Relaxed structures: amorphous SiO2/HfO2 with an oxide layer of 50% Be and 50% W

Each slab has the added oxide between SiO2 below and HfO2 above. Learned potentials melted, quenched and relaxed it. DFT then relaxed only its middle, for up to 12 steps.

A slab (Be4Hf24O112Si24W4), relaxed in r2SCAN:
168
Lattice="10.5 0 0 0 10.5 0 0 0 29" pbc="T T F"
O 7.487 4.775 5.155
O 4.785 4.361 5.264
O 6.222 2.207 5.427
O 2.153 3.563 5.624
O 9.976 4.324 5.588
O 9.567 6.902 5.62
Si 6.265 3.812 5.713
O 1.538 8.068 5.84
O 0.274 1.742 5.914
Si 8.825 5.439 5.918
O 9.984 9.557 6.009
O 6.051 10.086 5.987
O 8.296 1.01 6.081
Si 3.409 4.463 6.147
Si 0.625 3.317 6.158
O 2.889 5.972 6.169
O 4.306 8.141 6.244
Si 6.728 1.001 6.411
Si 10.488 8.053 6.358
Si 9.77 0.587 6.501
Si 2.859 7.511 6.609
Si 5.507 8.925 6.99
O 6.395 3.799 7.334
O 8.242 5.737 7.404
O 6.797 7.999 7.428
O 0.604 3.731 7.712
O 3.838 4.085 7.681
O 6.477 1.127 8.039
O 0.049 7.833 8.01
O 9.853 0.628 8.108
Si 7.15 6.618 8.221
O 2.609 7.785 8.192
Si 5.287 4.387 8.343
O 4.895 9.647 8.309
O 5.663 5.964 8.409
Si 5.235 0.534 9.017
Si 1.261 7.357 8.979
O 3.903 1.445 9.175
Si 1.136 4.167 9.211
O 1.152 5.776 9.224
O 8.337 2.623 9.259
Si 9.06 1.137 9.422
O 5.769 3.628 9.698
O 2.598 3.65 9.691
O 7.771 6.895 9.684
O 8.023 10.481 9.92
Si 7.255 3.273 10.313
Si 3.175 2.298 10.386
O 0.198 3.615 10.41
O 1.352 8.07 10.43
O 5.626 0.166 10.569
O 9.957 1.16 10.75
O 1.869 1.608 11.058
O 7.706 4.648 11.054
Si 7.4 6.25 11.121
Si 7.103 0.442 11.171
O 5.804 6.555 11.349
O 7.147 2.062 11.397
Si 0.424 2.291 11.363
O 4.15 2.554 11.595
Si 1.777 7.755 11.947
O 3.079 6.744 12.047
O 8.323 6.947 12.244
Si 4.681 6.77 12.492
O 7.427 10.283 12.589
Be 4.842 1.948 12.716
O 2.33 9.154 12.673
O 0.436 7.398 12.751
O 0.069 2.602 12.879
O 4.81 8.347 12.988
O 5.84 2.992 13.352
Si 9.419 7.363 13.372
O 4.58 0.57 13.497
O 5.076 5.682 13.618
W 3.675 9.564 13.847
O 8.984 8.803 14.025
Be 9.723 2.331 14.06
Si 8.079 10.169 14.081
O 9.009 0.961 14.507
O 9.501 6.228 14.5
W 5.571 4.115 14.655
O 2.388 0.141 14.944
O 3.791 4.134 15.153
O 7.141 4.812 15.186
O 6.872 10.204 15.172
O 3.795 8.537 15.318
O 9.49 3.149 15.424
O 5.776 2.598 15.897
Be 9.213 1.632 16.048
Hf 9.03 5.034 15.962
O 0.224 1.136 16.54
W 1.939 0.748 16.625
Hf 6.208 0.836 16.679
O 3.079 2.134 16.677
O 5.085 6.059 16.725
O 7.912 6.901 16.867
Hf 3.505 4.337 17.074
O 2.602 6.181 17.056
O 8.114 1.227 17.221
Hf 4.016 7.708 17.221
O 2.153 9.516 17.328
O 10.283 6.145 17.357
O 5.174 9.55 17.396
O 8.128 4.467 17.771
O 1.675 4.007 17.939
O 8.996 9.336 17.973
W 9.168 7.549 18.109
O 5.175 4.115 18.233
Hf 6.527 5.833 18.182
O 5.184 1.175 18.634
O 2.005 1.045 18.675
Hf 1.567 6.094 18.82
O 5.525 7.498 18.832
O 2.888 7.765 19.022
O 0.334 7.786 19.136
Hf 8.791 0.652 19.157
Be 3.592 1.122 19.189
O 10.085 2.341 19.328
O 8.163 6.927 19.393
Hf 1.676 9.415 19.394
Hf 5.398 9.42 19.433
Hf 8.785 3.874 19.561
O 7.487 2.25 19.683
Hf 1.617 3.081 19.675
Hf 5.556 2.943 19.76
O 2.895 5.024 19.91
O 3.543 2.448 19.992
O 6.861 4.772 20.032
O 0.083 4.879 19.987
O 3.566 10.207 20.027
O 7.122 10.172 19.966
O 10.454 10.324 20.032
O 1.723 3.733 21.678
O 5.225 3.73 21.676
O 8.72 3.732 21.675
O 1.727 8.983 21.682
O 5.221 8.982 21.676
O 8.722 8.981 21.678
O 1.723 1.011 21.874
O 5.221 1.01 21.875
O 8.722 1.008 21.872
O 1.723 6.261 21.872
O 5.223 6.259 21.87
O 8.723 6.26 21.873
Hf 3.473 5.147 22.159
Hf 6.972 5.147 22.159
Hf 10.472 5.148 22.16
Hf 3.471 10.396 22.164
Hf 6.97 10.397 22.16
Hf 10.472 10.398 22.163
Hf 1.722 2.484 23.262
Hf 5.222 2.484 23.263
Hf 8.721 2.485 23.26
Hf 1.724 7.732 23.264
Hf 5.223 7.733 23.26
Hf 8.723 7.733 23.263
O 3.473 3.779 23.634
O 6.972 3.781 23.637
O 10.469 3.78 23.634
O 3.476 9.028 23.64
O 6.97 9.03 23.635
O 10.472 9.029 23.638
O 3.47 1.337 23.689
O 6.972 1.338 23.685
O 10.472 1.339 23.687
O 3.474 6.586 23.685
O 6.973 6.588 23.684
O 10.474 6.588 23.687

A slab (Be4Hf24O112Si24W4), relaxed in r2SCAN:
168
Lattice="10.5 0 0 0 10.5 0 0 0 29" pbc="T T F"
O 8.751 1.072 5.124
O 0.899 1.515 5.241
O 9.747 3.645 5.332
O 7.981 8.925 5.402
O 6.188 0.344 5.602
O 9.071 6.394 5.608
O 3.649 1.097 5.656
Si 9.928 2.061 5.712
Si 7.746 10.481 5.841
O 7.373 4.471 5.981
Si 8.949 4.845 6.113
Si 2.13 1.106 6.239
Si 8.864 7.868 6.283
O 10.311 8.581 6.362
Si 5.07 1.144 6.454
O 5.533 2.681 6.62
O 1.906 10.106 6.816
Si 6.373 3.944 7.131
O 9.815 1.931 7.341
O 8.029 0.079 7.447
O 2.064 2.247 7.373
O 5.334 5.141 7.472
Si 0.784 9.171 7.499
O 9.45 4.824 7.67
O 8.181 7.773 7.768
O 4.922 0.519 7.954
O 1.421 7.861 8.185
Si 9.256 0.728 8.28
O 7.304 3.575 8.425
O 10.433 10.126 8.511
O 3.167 4.187 8.621
Si 4.35 5.271 8.74
Si 2.384 2.801 8.836
O 3.718 6.763 8.82
Si 8.454 4.584 8.94
Si 2.684 7.92 9.288
Si 4.186 0.342 9.367
O 7.689 5.91 9.418
Si 8.172 7.44 9.363
O 3.434 9.382 9.398
O 3.197 1.607 9.599
O 1.046 2.966 9.717
O 8.877 1.119 9.784
O 5.211 4.897 10.053
O 9.593 7.607 10.069
O 9.253 4.086 10.204
O 7.057 8.234 10.274
O 5.362 0.532 10.453
Be 0.449 7.559 10.518
O 1.901 7.614 10.664
Si 0.062 3.484 10.888
Si 9.118 0.99 11.384
Si 5.012 5.171 11.621
O 0.819 4.654 11.688
O 9.961 2.307 11.838
Si 6.453 7.995 11.765
Si 6.025 0.424 11.908
O 3.443 5.037 11.895
O 5.477 6.712 11.905
O 10.107 10.288 11.916
O 7.613 0.778 11.96
O 5.773 9.363 12.293
O 5.838 4.082 12.494
Si 2.071 4.801 12.708
O 7.647 7.674 12.848
O 5.264 1.489 12.916
O 2.016 0.572 13.096
Si 0.647 10.233 13.175
O 2.215 3.435 13.533
O 1.823 6.191 13.492
O 0.924 8.667 13.5
Si 5.831 2.9 13.632
O 8.914 5.35 13.591
O 7.237 2.663 14.316
W 7.893 6.513 14.268
Si 1.84 7.581 14.283
Hf 2.955 1.792 14.361
O 10.335 0.372 14.472
O 3.351 8.131 14.508
O 4.629 3.18 14.732
O 6.475 5.582 14.859
O 6.177 9.066 15.075
O 0.23 4.629 15.213
O 3.935 0.138 15.291
O 8.778 7.314 15.621
W 4.583 8.974 15.695
Be 7.549 2.703 15.786
O 1.2 7.257 15.762
O 1.614 1.732 15.857
O 2.92 5.142 15.992
W 10.359 0.95 16.227
O 9.016 2.082 16.218
Hf 5.006 4.913 16.227
W 1.168 5.408 16.38
O 4.969 7.074 16.38
O 6.494 3.337 16.744
O 9.866 9.847 16.865
O 4.597 9.229 17.549
Hf 9.148 7.811 17.603
O 1.065 4.002 17.698
O 3.949 3.659 17.842
O 0.081 6.221 17.818
O 7.116 1.015 18.024
O 0.626 1.234 18.037
O 5.663 5.384 18.036
O 3.907 1.192 18.147
O 7.775 6.445 18.13
O 7.521 8.837 18.19
Hf 5.668 2.284 18.293
Hf 5.769 7.49 18.321
Hf 2.309 2.472 18.41
O 3.713 6.794 18.844
Be 2.513 7.581 19.308
O 10.201 8.608 19.26
O 2.296 9.106 19.413
O 9.123 3.938 19.459
Hf 0.333 4.897 19.521
Hf 4.204 4.945 19.549
Hf 4.009 10.181 19.534
Hf 7.302 10.322 19.544
Hf 7.462 5.037 19.56
Hf 0.471 10.419 19.608
O 5.904 3.658 19.773
O 2.291 3.937 19.842
O 5.589 8.99 19.83
O 9.157 0.656 20.076
O 5.627 1.034 20.105
O 2.163 1.133 20.081
O 1.528 6.67 20.072
O 5.826 6.322 20.185
O 9.406 6.418 20.198
Be 0.129 7.465 20.224
O 7.403 5.104 21.748
O 0.402 10.359 21.748
O 3.904 10.354 21.746
O 7.408 10.353 21.746
O 0.41 5.11 21.753
O 3.902 5.102 21.75
O 0.405 2.387 21.939
O 3.905 2.38 21.943
O 7.407 2.38 21.942
O 0.407 7.636 21.942
O 3.905 7.629 21.945
O 7.407 7.63 21.943
Hf 2.153 1.269 22.228
Hf 5.655 1.267 22.23
Hf 9.157 1.268 22.232
Hf 2.155 6.517 22.237
Hf 5.655 6.516 22.233
Hf 9.157 6.519 22.232
Hf 0.406 3.853 23.334
Hf 3.904 3.852 23.334
Hf 7.406 3.851 23.332
Hf 0.406 9.105 23.332
Hf 3.906 9.103 23.33
Hf 7.407 9.103 23.331
O 2.156 5.146 23.713
O 5.654 5.145 23.706
O 9.153 5.145 23.704
O 2.154 10.398 23.701
O 5.655 10.395 23.703
O 9.154 10.396 23.707
O 2.153 2.704 23.758
O 5.656 2.703 23.756
O 9.157 2.704 23.759
O 2.156 7.957 23.761
O 5.656 7.954 23.757
O 9.157 7.954 23.759

A slab (Be4Hf24O112Si24W4), relaxed in r2SCAN:
168
Lattice="10.5 0 0 0 10.5 0 0 0 30" pbc="T T F"
O 8.5 3.417 5.317
O 6.526 1.433 5.835
Si 7.221 2.867 6.236
O 3.839 0.305 6.405
O 5.876 3.805 6.449
Si 9.366 3.855 6.706
Si 5.399 0.698 6.801
O 0.466 3.497 6.926
O 9.153 5.465 6.859
O 6.089 9.77 7.069
O 1.533 9.385 7.256
O 3.312 3.668 7.549
Si 2.679 0.043 7.552
O 8.234 2.994 7.588
O 7.688 7.738 7.647
O 1.906 1.447 7.784
Si 4.943 3.433 7.76
Si 1.785 3.06 7.851
O 5.182 1.82 7.992
Si 8.811 6.591 7.979
O 10.291 7.312 8.172
Si 6.584 8.789 8.236
Si 1.046 8.331 8.435
O 5.672 4.279 8.94
O 2.461 7.602 8.878
O 5.242 8.067 8.859
O 3.459 9.999 8.898
O 8.081 5.749 9.177
O 1.367 3.552 9.348
O 7.314 9.8 9.285
Si 3.756 8.474 9.43
O 0.505 9.265 9.649
Si 6.768 5.055 9.902
O 9.13 0.495 10.558
O 5.833 6.164 10.641
Si 7.623 0.012 10.685
Si 0.988 3.89 10.847
O 9.933 3.466 10.912
Si 10.498 10.151 10.896
O 1.14 0.789 10.967
O 3.967 8.049 11.008
O 7.422 4.201 11.12
O 6.626 1.165 11.3
O 1.075 5.457 11.301
Si 4.798 6.81 11.669
O 7.406 9.315 11.787
O 1.94 3.028 11.86
Si 8.815 3.998 11.939
Si 1.826 1.458 12.24
O 10.238 9.369 12.231
O 3.797 5.699 12.335
O 3.269 0.787 12.473
O 9.412 5.315 12.698
Si 0.472 5.827 12.807
Si 6.206 1.123 12.877
O 8.664 2.848 13.031
O 5.713 7.324 12.951
O 5.359 10.217 13.154
O 0.629 7.257 13.448
W 6.953 8.588 13.421
O 5.372 2.336 13.49
Be 10.238 8.513 13.486
O 0.997 1.119 13.574
O 8.483 7.853 13.678
O 1.458 4.884 13.75
Si 3.807 10.445 13.751
O 7.475 0.839 13.856
W 3.306 5.077 14.036
O 3.127 9.065 14.057
Si 8.367 2.119 14.43
O 4.976 4.501 14.58
O 3.026 3.273 14.723
Si 0.348 0.489 14.898
Si 4.603 2.761 14.916
O 10.387 9.396 14.907
O 3.2 6.533 15.006
Be 2.661 8.04 15.046
O 3.844 0.962 15.062
O 6.564 9.06 15.088
O 9.584 1.434 15.197
O 7.675 3.143 15.408
O 1.316 0.507 16.167
Be 2.742 1.01 16.248
O 5.259 2.708 16.394
O 8.397 8.095 16.534
O 2.278 8.369 16.518
O 5.049 8.349 16.907
Hf 7.031 4.145 16.974
O 8.242 5.654 17.017
Hf 10.219 8.852 17.022
W 6.897 9.08 17.069
O 6.168 0.228 17.193
O 5.489 5.573 17.489
Si 3.554 8.314 17.529
O 8.64 10.176 17.519
O 3.163 1.403 17.648
Hf 5.132 1.631 18.301
O 0.043 7.213 18.343
O 8.277 3.62 18.504
O 3.417 7.011 18.53
O 5.829 3.508 18.699
O 3.393 9.501 18.663
O 0.256 4.583 18.785
Hf 8.985 5.659 18.829
O 6.891 8.499 18.769
O 0.388 9.722 18.768
O 0.198 1.696 18.946
O 3.411 4.51 19.018
W 5.035 5.303 19.206
Hf 2.019 0.735 19.26
Hf 8.925 0.675 19.341
Hf 1.794 5.721 19.278
O 6.966 1.369 19.416
O 6.997 5.803 19.567
O 4.095 1.533 20.021
Hf 7.293 3.248 20.322
O 8.905 7.234 20.342
Hf 0.065 8.397 20.329
Hf 0.139 3.191 20.392
Hf 3.591 8.426 20.432
O 4.95 6.786 20.453
O 1.766 7.273 20.537
Hf 6.875 7.667 20.585
O 1.857 2.062 20.778
O 8.949 2.055 20.793
O 8.944 4.532 20.831
O 1.968 9.789 20.838
O 9.022 9.791 20.775
O 5.454 4.292 20.882
O 1.631 4.649 20.912
O 5.387 9.257 20.878
Be 3.348 2.327 21.131
O 0.115 3.238 22.507
O 3.612 3.23 22.509
O 7.109 3.234 22.511
O 0.113 8.488 22.508
O 3.614 8.482 22.5
O 7.113 8.486 22.504
O 0.115 0.514 22.694
O 3.615 0.509 22.702
O 7.115 0.513 22.697
O 0.112 5.765 22.705
O 3.613 5.756 22.696
O 7.114 5.761 22.698
Hf 1.86 4.646 22.991
Hf 5.363 4.641 22.99
Hf 8.864 4.648 22.992
Hf 1.863 9.896 22.986
Hf 5.365 9.896 22.986
Hf 8.865 9.897 22.986
Hf 0.115 1.981 24.088
Hf 3.614 1.979 24.093
Hf 7.114 1.979 24.092
Hf 0.114 7.235 24.093
Hf 3.614 7.23 24.083
Hf 7.114 7.232 24.087
O 1.862 0.831 24.515
O 5.367 0.832 24.514
O 8.865 0.831 24.515
O 1.86 3.273 24.465
O 5.359 3.274 24.469
O 8.866 3.273 24.462
O 1.866 6.084 24.516
O 5.364 6.083 24.51
O 8.861 6.085 24.521
O 1.866 8.525 24.459
O 5.363 8.524 24.458
O 8.863 8.527 24.46

A slab (Be4Hf24O112Si24W4), relaxed in r2SCAN:
168
Lattice="10.5 0 0 0 10.5 0 0 0 29" pbc="T T F"
O 1.021 2.878 5.184
O 8.848 3.365 5.163
O 9.662 0.844 5.314
O 3.728 3.622 5.349
O 8.934 8.699 5.311
O 1.872 5.429 5.37
O 8.555 5.945 5.393
O 6.349 4.383 5.645
O 5.6 1.878 5.652
Si 10.038 2.383 5.703
Si 2.183 3.877 5.779
Si 7.954 4.515 5.91
O 3.03 7.819 5.997
Si 8.817 10.15 6.046
Si 5.149 3.364 6.097
Si 9.135 7.288 6.112
O 4.617 9.996 6.166
O 7.244 10.468 6.162
Si 1.817 6.752 6.325
O 0.26 7.228 6.29
Si 5.798 0.552 6.542
Si 4.233 8.568 6.832
O 5.679 7.827 7.027
O 10.024 2.492 7.331
O 2.139 3.711 7.4
O 8.171 4.303 7.525
O 8.223 7.359 7.471
O 9.385 9.998 7.547
O 4.959 3.397 7.725
O 2.187 6.271 7.837
O 5.723 0.973 8.124
Si 6.803 7.678 8.196
Si 9.48 3.697 8.273
O 3.749 8.803 8.346
O 1.15 9.013 8.344
O 0.044 4.913 8.376
Si 1.66 4.864 8.432
Si 10.202 9.527 8.828
Si 5.312 2.34 8.917
O 6.303 6.37 9.069
Si 2.457 8.861 9.272
O 7.071 8.805 9.376
O 9.231 3.144 9.744
O 10.425 0.314 9.783
O 6.495 3.002 9.827
O 9.543 8.364 9.759
O 4.146 1.988 10.006
O 1.917 4.532 9.961
O 4.367 4.932 10.234
O 2.391 7.565 10.242
O 2.63 10.097 10.291
Si 5.557 6.025 10.436
Si 8.175 8.641 10.644
Si 3.006 4.696 11.109
O 4.862 7.296 11.169
Si 9.464 3.196 11.325
Si 10.102 0.3 11.373
Si 6.585 3.471 11.382
O 6.518 5.151 11.478
O 8.661 10.01 11.492
Si 4.001 2.132 11.636
Si 3.287 7.403 11.591
O 10.236 4.597 11.74
O 7.695 7.519 11.657
O 10.154 1.846 11.837
Si 2.452 10.093 11.902
O 8.01 3.168 12.032
O 2.982 3.345 11.966
O 2.822 5.941 12.134
O 5.45 2.646 12.192
O 0.854 10.15 12.214
O 3.395 0.829 12.37
O 3.033 8.693 12.525
Be 7.239 6.428 12.676
O 8.445 5.655 13.448
W 10.164 5.25 13.516
O 6.015 6.536 13.758
O 0.195 3.619 14.033
O 0.726 6.609 14.006
O 10.309 1.32 15.144
O 5.01 1.792 15.469
O 7.514 3.199 15.492
W 5.58 6.569 15.501
O 3.848 6.176 15.606
Be 0.625 6.489 15.646
O 10.001 5.343 15.668
O 7.332 0.139 15.849
O 7.763 6.843 15.801
O 9.681 9.075 15.841
Hf 0.347 3.202 16.053
W 6.571 1.784 16.159
O 5.699 8.249 16.2
W 0.073 0.075 16.383
Hf 7.731 8.716 16.437
O 1.742 9.989 16.548
O 2.004 4.217 16.573
Hf 8.132 4.903 16.591
O 6.059 5.173 16.573
Be 2.744 5.618 16.678
O 1.593 6.811 16.768
O 1.324 1.863 17.198
O 9.387 3.432 17.367
O 9.673 0.525 17.879
O 6.407 1.975 17.911
O 3.723 1.863 18.328
O 3.294 5.489 18.263
O 8.154 8.451 18.32
O 3.551 8.947 18.293
O 8.191 5.732 18.395
Hf 2.399 0.271 18.502
Hf 2.3 3.41 18.518
Hf 2.126 7.45 18.638
O 1.011 9.245 19.008
Be 7.509 7.066 19.093
O 0.61 4.045 19.303
O 5.939 7.112 19.432
O 0.395 6.917 19.503
O 1.263 1.565 19.621
Hf 9.847 1.921 19.646
O 5.976 0.057 19.723
Hf 5.147 1.919 19.741
O 5.877 3.807 19.718
Hf 9.689 8.818 19.741
Hf 9.651 5.292 19.777
Hf 4.74 5.378 19.791
Hf 4.87 8.957 19.834
O 3.382 3.704 20.244
O 3.448 0.06 20.279
O 8.981 0.155 20.267
O 8.73 3.521 20.276
O 8.532 7.148 20.342
O 3.386 7.168 20.273
O 4.62 1.883 21.907
O 9.867 1.88 21.888
O 4.617 5.381 21.907
O 9.867 5.375 21.892
O 4.62 8.877 21.906
O 9.867 8.88 21.89
O 2.091 1.879 22.095
O 7.338 1.876 22.091
O 2.093 5.375 22.097
O 7.338 5.377 22.085
O 2.094 8.88 22.096
O 7.339 8.876 22.082
Hf 3.208 0.13 22.389
Hf 8.456 0.126 22.369
Hf 3.209 3.627 22.393
Hf 8.456 3.627 22.37
Hf 3.21 7.128 22.39
Hf 8.458 7.127 22.37
Hf 0.615 1.877 23.478
Hf 5.874 1.875 23.489
Hf 0.619 5.374 23.48
Hf 5.875 5.376 23.486
Hf 0.619 8.878 23.477
Hf 5.876 8.874 23.485
O 9.823 0.132 23.843
O 9.825 3.626 23.845
O 9.826 7.128 23.844
O 1.764 0.127 23.91
O 4.579 0.13 23.861
O 7.022 0.121 23.903
O 1.767 3.624 23.914
O 4.58 3.631 23.866
O 7.023 3.628 23.903
O 1.765 7.127 23.907
O 4.579 7.128 23.866
O 7.024 7.127 23.901

A slab (Be4Hf24O112Si24W4), relaxed in r2SCAN:
168
Lattice="10.5 0 0 0 10.5 0 0 0 29" pbc="T T F"
O 0.058 4.29 5.036
O 0.013 8.662 5.028
O 9.067 2.102 5.144
O 8.322 10.027 5.107
O 1.52 6.485 5.279
O 8.272 7.332 5.301
O 6.614 1.457 5.425
O 2.605 4.09 5.401
O 2.578 8.879 5.367
O 8.034 4.657 5.498
Si 9.26 3.594 5.705
Si 9.034 8.709 5.677
Si 8.101 0.973 5.78
Si 1.323 4.971 5.775
Si 1.286 8.006 5.756
O 4.821 10.1 5.791
O 4.25 2.17 5.885
O 4.728 7.453 5.922
O 4.949 4.838 6.223
Si 3.943 8.838 6.218
Si 5.319 1.043 6.281
Si 3.852 3.66 6.313
Si 8.076 6.075 6.305
Si 5.199 6.271 6.928
O 6.773 6.34 7.189
O 9.481 3.463 7.322
O 9.126 8.83 7.302
O 8.233 0.871 7.403
O 1.112 4.947 7.404
O 9.29 6.03 7.386
O 1.049 8.034 7.369
O 3.565 8.89 7.797
O 5.707 0.946 7.871
O 3.523 3.583 7.873
Si 10.117 4.784 8.026
Si 10.39 8.672 8.304
O 4.507 6.543 8.375
Si 7.152 0.854 8.622
O 1.491 1.993 8.65
Si 3.594 7.725 9.002
O 0.54 10.007 9
Si 2.793 2.947 9.146
O 9.833 7.748 9.513
O 7.336 2.165 9.621
O 9.97 4.647 9.56
O 7.2 10.064 9.568
Si 0.705 0.982 9.657
O 2.292 6.938 9.698
O 9.734 1.547 9.873
O 2.179 4.233 9.899
O 3.854 2.267 10.132
O 4.343 8.437 10.248
Si 2.134 5.609 10.687
Si 8.515 2.087 10.754
Si 9.313 7.651 11.035
Si 9.776 4.851 11.125
O 1.35 1.081 11.183
Si 7.293 9.991 11.19
O 8.82 6.134 11.383
O 8.099 8.629 11.421
Be 4.346 2.495 11.514
O 9.013 3.446 11.539
O 0.763 5.373 11.594
O 8.045 0.848 11.749
O 3.418 5.692 11.671
Si 4.438 9.051 11.728
O 0.09 8.072 11.934
O 5.834 9.855 11.874
O 3.233 10.101 11.968
O 5.695 2.908 12.225
O 3.308 2.26 12.705
W 2.206 0.897 12.875
O 4.278 7.901 12.869
Si 4.098 6.296 12.993
O 5.641 5.671 13.093
O 0.419 10.312 13.271
Si 0.014 8.697 13.41
W 6.078 3.964 13.636
O 7.742 3.869 13.957
O 9.066 8.652 14.059
O 1.158 1.934 14.246
O 3.324 5.758 14.275
O 1.164 8.014 14.322
Be 0.064 0.871 14.371
O 2.844 10.492 14.41
Be 8.587 9.937 14.621
O 7.163 10.484 14.733
O 5.187 3.594 15.157
O 9.594 0.353 15.403
Hf 2.27 8.988 15.541
Be 1.411 2.7 15.776
O 0.363 4.039 15.792
O 4.911 0.722 16.044
O 3.549 7.654 16.112
O 2.833 3.405 16.174
Hf 3.602 5.338 16.183
O 6.346 8.432 16.173
W 6.387 10.221 16.33
O 5.478 5.946 16.584
O 8.262 4.634 16.92
O 1.002 1.646 17.016
Hf 4.492 2.501 17.016
W 10.026 4.869 17.108
O 1.079 9.227 17.115
O 0.101 6.569 17.287
Hf 9.927 0.109 17.388
O 7.708 0.428 17.384
O 6.427 2.777 17.646
Hf 4.941 7.762 17.609
O 2.63 6.042 17.892
O 4.441 4.237 18.108
Hf 6.559 5.004 18.122
O 5.427 9.671 18.059
O 3.459 1.571 18.435
O 0.043 4.009 18.549
O 9.233 9.136 18.502
Hf 1.458 7.627 18.573
O 3.257 8.674 18.598
O 9.569 1.562 18.729
O 7.747 6.54 18.664
Hf 1.198 2.15 18.96
Hf 7.5 1.832 19.14
O 5.212 6.464 19.116
Hf 3.992 10.396 19.402
O 1.659 0.358 19.734
Hf 3.571 5.349 19.657
Hf 8.72 7.782 19.83
O 6.006 0.679 19.889
O 6.89 3.838 19.921
O 2.273 3.724 19.959
O 0.124 7.444 20.045
O 2.439 6.811 20.339
O 8.142 1.545 21.064
O 0.286 2.023 21.169
O 3.399 9.942 21.262
O 8.195 6.334 21.437
O 10.496 5.249 21.458
O 8.367 9.165 21.493
O 4.779 5.548 21.553
O 5.683 8.923 21.634
Hf 1.572 0.372 21.834
Hf 1.286 3.717 21.799
Hf 6.27 4.03 21.82
Hf 6.712 0.268 21.902
O 5.575 2.108 21.975
Hf 1.178 6.979 22.056
O 0.72 8.948 22.171
O 2.599 2.268 22.326
Hf 6.85 7.452 22.582
Hf 9.27 1.953 22.744
O 2.214 5.174 22.805
O 7.903 3.448 22.866
Hf 9.058 5.261 22.962
Hf 4.058 9.088 23.037
Hf 9.443 9.232 23.203
O 6.78 5.524 23.268
O 2.761 7.502 23.263
O 8.092 0.41 23.41
O 0.09 0.504 23.355
Hf 4.185 1.859 23.407
O 10.366 3.642 23.387
Hf 4.068 5.761 23.368
O 10.142 6.921 23.448
O 5.376 0.169 23.528
O 2.863 0.15 23.567
O 5.147 7.474 23.801
O 4.516 3.809 23.882
O 7.909 8.21 23.975
